Relaxed structures from a DFT study of these cases:
- an O vacancy with 2 N in place of 2 O beside it near the interface of amorphous HfO2 on amorphous InGaZn4O7
- an O vacancy near the interface of amorphous HfO2 on amorphous InGaZn4O7

They can include metastable forms and reference structures, such as a clean host or a free molecule. Learned potentials proposed many of the starting structures, and made any amorphous part.

A periodic cell (Ga11Hf40In11N2O154Zn44), relaxed in r2SCAN:
262
Lattice="11 0 0 0 11 0 0 0 26.5684" pbc="T T T"
O 4.379 8.606 0.172
O 10.941 7.099 0.542
O 2.953 6.455 0.665
O 9.722 9.483 0.829
In 1.473 2.475 0.859
O 6.775 8.943 0.907
Zn 7.35 7.082 1.128
Zn 0.18 10.751 1.057
O 6.188 5.523 1.31
Zn 5.906 1.771 1.428
O 1.285 4.442 1.489
Zn 2.869 8.34 1.511
O 1.87 9.939 1.519
O 5.17 10.96 1.516
In 7.994 10.485 1.579
O 10.867 1.54 2.01
Zn 4.442 5.986 1.978
Zn 3.335 0.032 2.186
Zn 10.179 7.906 2.183
O 7.813 1.423 2.278
O 2.635 1.831 2.482
O 5.385 3.231 2.54
Zn 5.551 9.107 2.526
O 8.907 4.101 2.663
Zn 6.926 4.333 2.705
Ga 9.31 2.338 2.769
O 8.438 7.239 2.774
O 4.254 7.764 2.885
Zn 1.478 5.145 3.24
O 3.464 5.383 3.599
O 0.127 6.496 3.63
O 7.065 9.937 3.568
Zn 0.994 1.816 3.728
In 3.753 3.187 3.748
O 10.277 9.159 3.893
O 4.016 10.55 4.019
In 9.055 5.689 4.118
Zn 5.812 0.223 4.386
O 1.736 3.498 4.441
O 9.976 1.854 4.499
O 2.208 8.334 4.543
Zn 8.231 8.694 4.483
O 7.102 4.857 4.615
Ga 3.616 6.993 4.633
Zn 10.168 10.919 4.727
Ga 0.424 7.938 4.756
O 5.059 2.047 5.027
O 1.29 0.273 5.092
Ga 2.756 10 5.175
Zn 6.404 3.343 5.512
O 8.316 7.176 5.66
O 5.083 7.353 5.683
O 10.079 4.931 5.84
Zn 1.072 4.657 5.933
Zn 9.588 3.041 6.113
Zn 6.56 6.122 6.11
O 8.903 10.361 6.09
O 2.416 6.074 6.21
O 6.029 10.823 6.37
O 0.127 7.921 6.564
Ga 1.209 1.317 6.657
O 7.802 2.388 6.726
Zn 5.388 8.957 6.715
Zn 4.704 1.285 6.772
O 0.484 2.962 6.918
O 5.392 4.478 6.889
O 3.299 9.451 6.886
Ga 7.706 0.474 6.951
In 9.511 6.548 7.321
O 2.882 1.091 7.4
Zn 3.733 5.264 7.443
Zn 10.212 9.538 7.362
Zn 1.997 7.638 7.567
O 0.13 0.247 7.705
O 7.686 5.484 7.927
O 6.391 8.305 8.28
O 5.268 2.004 8.494
In 6.624 3.635 8.459
Ga 2.679 10.425 8.479
Zn 0.665 3.828 8.745
O 10.806 5.585 8.676
O 9.413 8.388 8.741
O 7.72 0.26 8.761
O 2.64 4.118 8.839
O 3.53 6.87 8.76
O 1.471 9.061 8.882
Zn 3.346 2.343 9.207
Zn 4.67 8.329 9.372
Ga 0.235 0.863 9.454
In 6.833 6.465 9.563
O 4.224 10.223 9.591
Zn 5.765 0.568 9.677
O 2.05 0.756 9.831
O 10.625 2.526 9.751
In 7.741 9.364 9.807
O 5.433 4.904 10.028
In 10.905 8.914 10.338
In 3.372 5.512 10.396
Ga 10.384 5.783 10.443
Zn 8.344 1.365 10.494
O 7.402 3.109 10.457
O 10.097 10.877 10.46
O 8.493 6.157 10.82
O 6.157 8.065 10.762
O 4.122 2.036 11.018
O 6.942 0.016 11.128
O 0.548 7.109 11.108
Zn 5.597 3.334 11.377
O 8.955 8.86 11.526
In 3.334 10.973 11.512
Zn 8.531 4.31 11.681
Zn 10.775 2.618 11.753
N 10.506 4.481 11.779
O 3.765 7.073 11.855
O 2.495 4.546 11.987
O 1.582 9.812 11.976
Zn 2.095 7.961 12.154
O 9.098 1.552 12.445
Zn 2.722 2.646 12.397
Ga 5.249 8.033 12.387
Zn 9.32 10.572 12.38
Zn 8.423 7.319 12.583
O 4.742 9.79 12.621
O 0.999 1.734 12.98
Zn 0.21 5.805 12.978
Zn 6.413 10.875 12.989
O 5.042 3.947 13.192
O 3.702 0.993 13.44
O 6.466 7.074 13.405
O 8.037 4.24 13.588
Zn 3.274 5.032 13.673
Zn 0.965 10.745 13.664
O 6.591 1.696 13.849
Zn 6.347 5.155 13.823
O 1.514 7.166 13.827
Ga 8.32 2.441 13.905
N 9.694 6.617 13.91
O 7.211 9.492 14.141
O 10.077 10.011 14.091
Zn 10.73 8.157 14.416
O 2.785 3.192 14.482
Hf 4.76 2.3 14.63
Zn 3.988 10.352 14.588
Hf 0.868 2.517 14.942
O 4.427 8.367 14.858
O 2.13 9.738 14.973
O 9.791 2.543 15.161
O 3.126 5.753 15.48
Hf 2.568 7.717 15.507
Hf 6.251 7.9 15.523
O 0.906 0.786 15.621
Hf 8.852 5.841 15.567
O 6.804 5.906 15.649
Hf 8.496 10.003 15.611
O 4.824 0.711 15.963
O 4.96 3.718 16.133
O 8.531 7.868 16.094
O 7.817 0.808 16.245
O 0.657 7.955 16.255
O 8.133 4.05 16.385
O 6.669 9.508 16.715
O 1.527 3.332 16.75
O 10.111 9.879 16.779
Hf 1.245 10.255 16.928
Hf 3.204 4.488 17.056
O 5.213 7.023 17.148
Hf 8.84 2.322 17.17
O 9.9 5.963 17.32
O 2.812 8.837 17.32
Hf 5.996 0.19 17.546
Hf 6.462 4.707 17.458
Hf 10.224 7.936 17.664
O 1.988 0.71 18.055
O 10.209 1.043 18.193
O 10.21 3.514 18.247
O 2.772 6.133 18.232
O 7.232 2.903 18.324
Hf 0.888 2.269 18.52
O 4.745 4.34 18.52
Hf 4.089 7.833 18.503
O 4.882 9.871 18.736
O 7.562 5.844 18.755
O 0.332 9.452 18.752
O 7.588 0.351 18.867
O 8.739 8.665 18.908
O 5.119 1.521 19.157
O 2.278 3.747 19.185
Hf 9.414 5.08 19.261
O 0.336 6.977 19.407
Hf 9.418 10.615 19.474
O 5.605 7.438 19.892
Hf 4.167 3.21 20.095
Hf 1.8 5.609 20.081
Hf 7.201 1.972 20.286
Hf 7.618 7.737 20.294
O 2.875 7.553 20.426
Hf 4.378 10.937 20.387
O 0.637 1.982 20.536
O 8.565 3.65 20.472
Hf 1.08 8.748 20.454
O 2.433 10.277 20.475
O 10.909 4.696 20.729
O 9.001 1.123 20.776
O 8.948 6.435 20.924
O 3.349 1.602 21.132
O 5.881 3.4 21.093
O 10.89 10.347 21.068
O 3.522 4.966 21.161
O 6.16 0.485 21.332
O 8.341 9.529 21.253
Hf 10.01 2.707 21.579
Hf 4.71 7.406 21.725
Hf 1.607 0.661 21.813
O 4.692 9.471 21.823
O 10.902 7.997 22.105
O 6.697 8.012 22.193
O 1.404 6.005 22.268
Hf 10.186 5.897 22.47
O 7.83 2.483 22.671
O 5.722 5.875 22.651
Hf 6.527 10.083 22.73
Hf 9.822 9.857 22.814
O 10.855 1.159 22.93
O 1.735 9.674 22.937
O 1.758 3.322 22.999
Hf 6.562 4.057 22.951
Hf 2.989 4.738 23.15
O 10.289 3.937 23.192
O 8.256 5.495 23.405
O 3.51 7.258 23.352
Hf 1.47 7.707 23.527
O 8.252 10.889 23.547
O 4.631 3.492 23.621
O 2.354 1.001 23.748
O 8.784 8.287 23.812
Hf 7.085 7.073 24.116
O 5.716 0.574 24.178
Hf 0.559 2.462 24.48
O 10.897 6.682 24.475
O 5.969 8.862 24.502
O 10.835 9.587 24.648
Hf 7.75 1.507 24.667
Hf 4.067 1.888 24.835
Zn 9.155 4.129 24.906
O 2.413 5.694 24.868
O 7.204 3.593 24.955
Hf 1.858 10.431 24.967
O 9.548 2.074 25.085
O 5.567 6.101 25.259
O 2.155 8.424 25.305
Hf 3.892 7.168 25.496
O 2.413 2.877 25.61
Hf 9.824 8.092 25.65
O 3.665 0.019 25.736
O 10.992 4.079 25.739
O 8.176 6.968 25.91
O 0.817 0.842 26.022
Hf 5.544 10.158 26.084
O 7.281 0.347 26.294
O 5.167 2.563 26.332
Zn 5.924 4.39 26.268
Hf 1.086 5.615 26.443

A periodic cell (Ga11Hf40In11N2O154Zn44, charge +3, net moment 1 μB), relaxed in r2SCAN:
262
Lattice="11 0 0 0 11 0 0 0 26.5684" pbc="T T T"
O 4.378 8.629 0.16
O 10.985 7.167 0.544
O 2.949 6.511 0.651
O 9.715 9.508 0.84
In 1.397 2.569 0.878
O 6.768 8.94 0.938
Zn 7.361 7.084 1.107
O 1.909 10.03 1.12
Zn 0.057 10.846 1.146
O 6.175 5.542 1.296
Zn 5.906 1.804 1.413
O 1.273 4.525 1.49
Zn 2.886 8.375 1.483
In 7.961 10.494 1.601
O 5.217 10.97 1.558
Zn 4.418 5.996 1.963
Zn 3.357 0.096 2.112
O 10.824 1.581 2.089
Zn 10.136 7.88 2.18
O 7.79 1.435 2.27
O 2.588 1.842 2.463
O 5.36 3.241 2.545
Zn 5.544 9.097 2.539
O 8.868 4.122 2.715
Zn 6.887 4.37 2.71
Ga 9.249 2.359 2.832
O 8.406 7.237 2.81
O 4.209 7.789 2.899
Zn 1.469 5.176 3.254
O 3.457 5.388 3.593
O 7.027 9.934 3.615
Zn 0.966 1.818 3.75
In 3.723 3.18 3.74
O 0.074 6.475 3.689
O 10.237 9.156 3.921
O 3.916 10.57 3.988
In 9.016 5.689 4.176
Zn 5.726 0.167 4.426
O 1.703 3.493 4.448
Zn 8.175 8.645 4.48
O 9.895 1.859 4.559
O 7.056 4.866 4.645
Ga 3.572 7.005 4.629
O 2.149 8.349 4.553
Zn 10.086 10.924 4.73
Ga 0.37 7.929 4.795
O 5.025 2.016 5.042
O 1.222 0.278 5.097
Ga 2.696 10.016 5.183
Zn 6.357 3.329 5.493
O 8.259 7.176 5.74
O 5.003 7.354 5.775
Zn 0.993 4.633 5.906
O 10.005 4.931 5.946
O 2.332 6.055 6.124
Zn 6.506 6.117 6.125
O 8.84 10.388 6.123
Zn 9.505 3.027 6.155
O 5.924 10.767 6.456
O 0.079 7.915 6.619
Ga 1.156 1.318 6.654
Zn 4.652 1.319 6.805
O 7.712 2.381 6.789
O 5.348 4.447 6.889
Zn 5.268 8.911 6.89
O 3.181 9.464 6.928
Ga 7.613 0.464 6.965
O 0.403 2.944 6.956
Zn 3.69 5.283 7.306
Zn 10.113 9.535 7.346
O 2.83 1.116 7.401
In 9.451 6.507 7.426
Zn 1.94 7.669 7.495
O 0.157 0.187 7.742
O 7.59 5.527 8.062
In 6.551 3.638 8.475
Ga 2.559 10.48 8.509
O 5.184 1.999 8.586
O 3.425 6.83 8.577
Zn 0.592 3.885 8.72
O 6.141 8.294 8.711
O 9.34 8.372 8.747
O 7.614 0.196 8.776
O 2.557 4.119 8.846
O 10.672 5.574 8.924
O 1.512 9 9.014
Zn 3.261 2.346 9.221
Ga 0.152 0.94 9.44
Zn 4.291 8.331 9.491
Zn 5.712 0.412 9.562
O 4.093 10.277 9.676
O 1.957 0.822 9.822
O 10.574 2.617 9.818
In 6.79 6.427 9.773
In 7.718 9.305 9.888
O 5.353 4.899 10.072
In 3.3 5.555 10.25
In 10.878 8.864 10.286
O 9.988 10.93 10.396
Zn 8.172 1.262 10.508
O 7.315 3.035 10.508
Ga 10.35 5.753 10.727
O 8.492 5.945 11.028
O 6.832 10.859 11.128
O 3.882 2.19 11.15
O 3.727 7.482 11.247
O 0.553 7.066 11.275
Zn 5.505 3.308 11.376
O 6.629 7.794 11.399
O 9.111 8.815 11.492
In 3.235 0.138 11.591
Zn 10.559 2.436 11.762
Zn 8.344 4.145 11.815
Zn 2.139 8.272 12.026
O 1.47 10.045 12.024
N 10.406 4.363 12.149
O 2.633 4.939 12.114
Zn 9.467 10.561 12.288
Zn 2.543 2.951 12.391
Ga 5.106 7.946 12.413
O 8.954 1.464 12.522
Zn 8.268 7.459 12.595
O 4.57 9.687 12.747
O 0.961 1.883 12.932
Zn 1.141 5.936 13.021
Zn 6.3 10.613 12.966
O 5.168 3.894 13.202
N 10.952 4.501 13.399
O 3.516 0.936 13.621
O 6.3 1.459 13.674
O 8.016 4.011 13.762
Zn 3.713 5.204 13.803
O 5.376 6.796 13.836
O 1.615 7.62 13.771
Zn 0.94 10.936 13.77
Ga 7.981 2.147 13.969
O 10.082 9.927 13.982
O 9.271 6.774 14.122
O 7.266 9.119 14.088
Zn 6.319 4.985 14.311
O 2.805 3.351 14.392
Zn 10.698 8.075 14.356
Hf 4.644 2.326 14.595
Zn 3.797 10.406 14.719
Hf 0.816 2.873 14.87
O 1.885 9.866 15.229
Hf 9.09 5.167 15.435
Hf 8.557 10.163 15.38
O 0.588 1.028 15.488
O 8.397 1.159 15.531
O 3.009 5.943 15.478
O 4.301 8.72 15.462
Hf 6.09 7.924 15.559
O 7.173 6.117 15.741
Hf 2.371 7.864 15.711
O 10.085 3.398 15.803
O 4.99 4.041 15.919
O 4.932 0.948 16.092
O 0.445 7.456 16.149
O 7.727 3.807 16.341
O 9.904 9.482 16.585
O 6.871 9.62 16.561
O 1.646 3.458 16.733
Hf 3.25 4.634 17.01
Hf 1.006 10.602 16.999
O 5.255 6.899 17.223
Hf 8.864 2.37 17.329
O 9.536 5.917 17.346
Hf 6.445 4.962 17.491
Hf 5.934 0.18 17.588
O 2.474 8.818 17.565
Hf 10.339 7.749 17.792
O 2.137 0.895 17.88
O 10.446 0.935 17.945
O 7.795 0.71 18.322
O 2.801 6.177 18.253
O 4.787 4.272 18.427
Hf 0.98 2.391 18.461
O 10.168 3.424 18.517
Hf 4.013 7.86 18.536
O 4.856 9.892 18.644
O 7.594 3.395 18.719
O 0.19 9.556 18.717
O 8.696 8.648 18.756
O 7.405 6.034 18.922
O 5.269 1.559 19.158
O 2.316 3.823 19.189
Hf 9.031 4.897 19.437
O 0.476 7.104 19.393
Hf 9.455 10.583 19.433
O 5.569 7.621 19.89
Hf 4.173 3.258 20.085
Hf 1.8 5.646 20.115
Hf 7.63 7.789 20.241
O 2.474 10.419 20.25
O 2.94 7.601 20.424
Hf 1.164 8.871 20.436
Hf 4.421 10.964 20.365
O 9.098 1.326 20.537
O 0.855 1.98 20.461
Hf 7.209 2.091 20.477
O 10.903 4.742 20.669
O 8.969 6.476 20.88
O 10.909 10.449 21.002
O 6.333 0.34 21.136
O 5.861 3.539 21.065
O 8.512 3.801 21.065
O 3.535 4.977 21.146
O 8.513 9.579 21.072
O 3.502 1.6 21.204
Hf 10.281 2.74 21.494
Hf 4.753 7.513 21.75
Hf 1.712 0.625 21.855
O 4.639 9.584 21.873
O 10.87 7.993 22.046
O 6.752 8.166 22.169
O 1.416 6.012 22.265
Hf 10.208 5.914 22.438
O 1.784 9.547 22.47
O 5.827 5.982 22.603
O 7.413 2.258 22.683
O 10.917 1.226 22.823
Hf 9.864 9.856 22.754
Hf 6.471 10.174 22.793
Hf 6.667 4.141 22.924
O 1.891 3.221 23.014
Hf 3.027 4.753 23.146
O 10.399 3.925 23.167
O 3.516 7.218 23.323
O 8.338 5.544 23.424
Hf 1.485 7.814 23.448
O 8.276 10.877 23.5
O 4.703 3.59 23.642
O 8.849 8.329 23.795
O 2.286 0.792 23.888
Hf 7.144 7.139 24.094
O 5.678 0.527 24.174
Hf 0.587 2.421 24.475
O 10.964 6.712 24.484
O 5.954 8.854 24.509
O 0.021 9.58 24.537
Hf 7.726 1.522 24.648
Hf 4.069 1.957 24.819
O 7.309 3.642 24.915
Zn 9.241 4.139 24.887
O 2.51 5.634 24.907
O 9.557 2.059 24.96
O 5.639 6.137 25.231
O 2.251 8.465 25.21
Hf 1.937 10.457 25.449
Hf 3.936 7.167 25.46
O 2.438 2.833 25.635
Hf 9.89 8.138 25.618
O 0.044 4.053 25.752
O 3.759 0.163 25.893
O 8.227 7.054 25.905
O 0.715 0.935 26.132
Hf 5.574 10.164 26.104
Zn 5.985 4.426 26.213
O 7.305 0.327 26.269
O 5.273 2.58 26.262
Hf 1.106 5.664 26.404

A periodic cell (Ga11Hf40In11N2O154Zn44, charge +4, net moment 2 μB), relaxed in r2SCAN:
262
Lattice="11 0 0 0 11 0 0 0 26.5684" pbc="T T T"
O 4.351 8.578 0.159
O 10.963 7.135 0.523
O 2.917 6.462 0.657
O 9.68 9.477 0.818
In 1.35 2.535 0.88
O 6.722 8.913 0.954
Zn 7.3 7.055 1.079
O 1.872 9.993 1.122
Zn 0.022 10.81 1.151
O 6.12 5.513 1.292
Zn 5.848 1.758 1.41
O 1.223 4.489 1.499
Zn 2.846 8.338 1.465
In 7.932 10.462 1.598
O 5.165 10.93 1.552
Zn 4.375 5.974 1.993
Zn 3.31 0.069 2.12
O 10.777 1.536 2.095
Zn 10.129 7.877 2.144
O 7.731 1.398 2.284
O 2.533 1.809 2.473
O 5.274 3.199 2.524
O 8.817 4.063 2.626
Zn 5.49 9.093 2.557
Zn 6.83 4.279 2.653
O 8.39 7.23 2.748
Ga 9.205 2.306 2.833
O 4.148 7.781 2.906
Zn 1.434 5.17 3.246
O 3.406 5.388 3.635
O 0.063 6.517 3.644
O 6.991 9.932 3.616
Zn 0.919 1.786 3.75
In 3.67 3.155 3.753
O 10.191 9.191 3.883
In 8.975 5.647 4.029
O 3.903 10.591 3.996
Zn 5.716 0.192 4.431
Zn 8.17 8.642 4.406
O 1.655 3.466 4.453
O 9.854 1.838 4.575
O 7.014 4.802 4.566
Ga 3.476 7.037 4.64
O 2.115 8.411 4.604
Ga 0.338 7.981 4.752
Zn 10.073 10.905 4.828
O 4.985 2.038 5.08
O 1.204 0.32 5.181
Ga 2.694 10.07 5.224
Zn 6.341 3.319 5.536
O 8.106 7.14 5.612
O 9.956 4.916 5.782
O 4.905 7.392 5.777
Zn 0.967 4.651 5.878
Zn 6.368 6.133 5.875
Zn 9.495 3.035 6.151
O 2.271 6.062 6.168
O 8.93 10.295 6.264
O 5.987 10.802 6.455
O 10.967 7.94 6.555
Ga 1.128 1.453 6.679
Zn 4.632 1.269 6.824
O 7.725 2.373 6.804
O 5.406 4.575 6.921
Zn 5.257 8.961 6.865
O 3.314 9.688 6.944
Ga 7.691 0.443 6.976
O 0.386 3.09 7.026
In 9.364 6.496 7.154
Zn 3.699 5.369 7.318
O 2.79 1.257 7.469
Zn 10.326 9.565 7.549
Zn 1.55 7.354 7.734
O 10.971 0.486 7.773
O 7.793 5.418 8.167
In 6.605 3.654 8.482
Ga 2.55 10.547 8.488
O 5.22 2.028 8.581
O 10.978 5.936 8.552
O 3.279 6.916 8.65
O 6.135 8.316 8.684
O 7.678 0.197 8.797
Zn 0.675 4.13 8.764
O 9.285 8.124 8.828
O 1.196 9.233 8.812
O 2.649 4.192 8.853
Zn 3.295 2.4 9.221
Ga 0.151 1.246 9.436
Zn 5.743 0.43 9.521
Zn 4.296 8.359 9.457
In 6.867 6.476 9.687
O 4.07 10.3 9.68
O 1.93 0.841 9.876
In 7.756 9.348 9.879
O 10.749 2.939 9.982
Ga 10.137 6.798 9.972
O 5.442 4.964 10.099
In 3.407 5.575 10.287
O 10.055 0.296 10.564
Zn 8.183 1.332 10.579
O 7.405 3.134 10.56
In 0.202 9.457 10.672
O 8.705 6.082 10.908
O 0.561 7.325 11.031
O 6.817 10.951 11.118
O 3.929 2.281 11.161
O 3.898 7.486 11.309
O 6.804 7.876 11.309
O 9.254 8.96 11.412
Zn 5.595 3.377 11.465
In 3.356 0.221 11.594
Zn 8.58 4.324 11.708
Zn 10.552 2.455 11.865
O 2.498 4.951 12.056
O 1.668 10.02 12.089
Zn 2.425 8.272 12.261
Zn 2.51 2.942 12.373
Ga 5.327 8.085 12.376
Zn 0.865 6.009 12.454
Zn 8.406 7.549 12.541
Zn 9.081 10.584 12.495
O 8.943 1.577 12.629
N 10.556 4.488 12.554
O 4.631 9.752 12.726
O 0.959 1.902 13.007
Zn 6.244 10.879 12.982
O 5.079 4.083 13.241
O 3.535 0.947 13.632
O 6.278 1.726 13.625
O 8.048 4.156 13.668
O 1.544 7.407 13.708
N 10.801 4.519 13.807
Zn 3.464 5.158 13.79
O 5.821 7.052 13.8
O 7.572 9.654 13.763
Zn 0.962 10.958 13.802
Ga 7.978 2.313 14.046
O 10.224 9.959 13.965
Zn 6.388 5.176 14.112
O 9.207 6.869 14.161
O 2.775 3.348 14.377
Zn 10.707 8.086 14.417
Hf 4.632 2.4 14.635
Zn 3.833 10.426 14.787
Hf 0.847 2.805 14.997
O 1.906 9.794 15.195
Hf 9.114 5.147 15.441
O 4.298 8.645 15.387
Hf 8.65 10.225 15.373
O 8.403 1.188 15.521
O 3.13 5.919 15.51
O 0.63 0.963 15.567
Hf 2.359 7.794 15.668
Hf 6.058 7.835 15.717
O 7.157 6.029 15.801
O 10.094 3.328 15.879
O 4.945 0.861 16.017
O 4.951 3.903 16.045
O 0.469 7.319 16.143
O 7.734 3.704 16.265
O 6.913 9.568 16.416
O 10.012 9.405 16.544
O 1.701 3.384 16.778
Hf 1.043 10.508 17.029
Hf 3.267 4.602 17.091
O 5.213 6.85 17.26
Hf 8.882 2.315 17.35
O 9.536 5.852 17.362
Hf 6.467 4.83 17.485
O 2.463 8.761 17.524
Hf 5.935 0.145 17.56
Hf 10.351 7.694 17.784
O 2.159 0.821 17.921
O 10.459 0.868 17.959
O 7.81 0.608 18.257
O 2.769 6.147 18.286
Hf 0.985 2.308 18.499
O 4.788 4.271 18.5
O 10.179 3.361 18.559
Hf 3.964 7.817 18.575
O 4.87 9.836 18.593
O 7.585 3.336 18.685
O 8.679 8.579 18.709
O 0.187 9.486 18.734
O 7.392 5.966 18.912
O 5.277 1.501 19.117
O 2.307 3.781 19.204
Hf 9.036 4.861 19.443
O 0.456 7.046 19.406
Hf 9.447 10.517 19.428
O 5.545 7.58 19.89
Hf 4.156 3.223 20.119
Hf 1.77 5.592 20.146
Hf 7.614 7.735 20.222
O 2.47 10.343 20.249
Hf 4.408 10.913 20.333
O 2.917 7.55 20.445
O 9.079 1.268 20.516
O 0.856 1.926 20.481
Hf 7.197 2.043 20.5
Hf 1.137 8.811 20.467
O 10.889 4.697 20.688
O 8.946 6.427 20.89
O 8.504 3.74 21.041
O 8.527 9.505 21.034
O 10.904 10.405 21.01
O 6.315 0.292 21.129
O 5.851 3.488 21.08
O 3.499 1.535 21.193
O 3.517 4.927 21.168
Hf 10.265 2.69 21.493
Hf 4.739 7.466 21.756
Hf 1.702 0.561 21.868
O 4.611 9.543 21.855
O 10.859 7.945 22.051
O 6.733 8.138 22.16
O 1.396 5.96 22.281
Hf 10.178 5.868 22.463
O 1.778 9.494 22.483
O 5.824 5.941 22.592
O 7.405 2.219 22.68
Hf 9.835 9.808 22.748
O 10.895 1.172 22.821
Hf 6.407 10.137 22.807
O 1.866 3.165 23.009
Hf 6.627 4.092 22.952
O 10.372 3.871 23.168
Hf 2.991 4.701 23.162
O 3.503 7.174 23.331
O 8.312 5.484 23.442
Hf 1.468 7.763 23.462
O 8.235 10.819 23.48
O 4.674 3.547 23.649
O 8.836 8.267 23.771
O 2.256 0.746 23.895
Hf 7.121 7.099 24.078
O 5.641 0.493 24.176
Hf 0.558 2.37 24.475
O 10.934 6.66 24.479
O 5.925 8.812 24.507
O 10.993 9.537 24.53
Hf 7.706 1.467 24.647
Hf 4.031 1.912 24.829
O 7.277 3.577 24.928
Zn 9.21 4.083 24.895
O 2.475 5.597 24.91
O 9.533 2.002 24.959
O 5.615 6.084 25.215
O 2.222 8.415 25.224
Hf 3.913 7.114 25.466
Hf 1.901 10.409 25.456
O 2.401 2.797 25.637
Hf 9.86 8.099 25.607
O 0.011 4.004 25.755
O 3.725 0.115 25.892
O 8.188 7.034 25.895
O 0.686 0.894 26.136
Hf 5.538 10.118 26.112
Zn 5.941 4.382 26.214
O 7.273 0.283 26.267
O 5.228 2.541 26.268
Hf 1.073 5.619 26.405
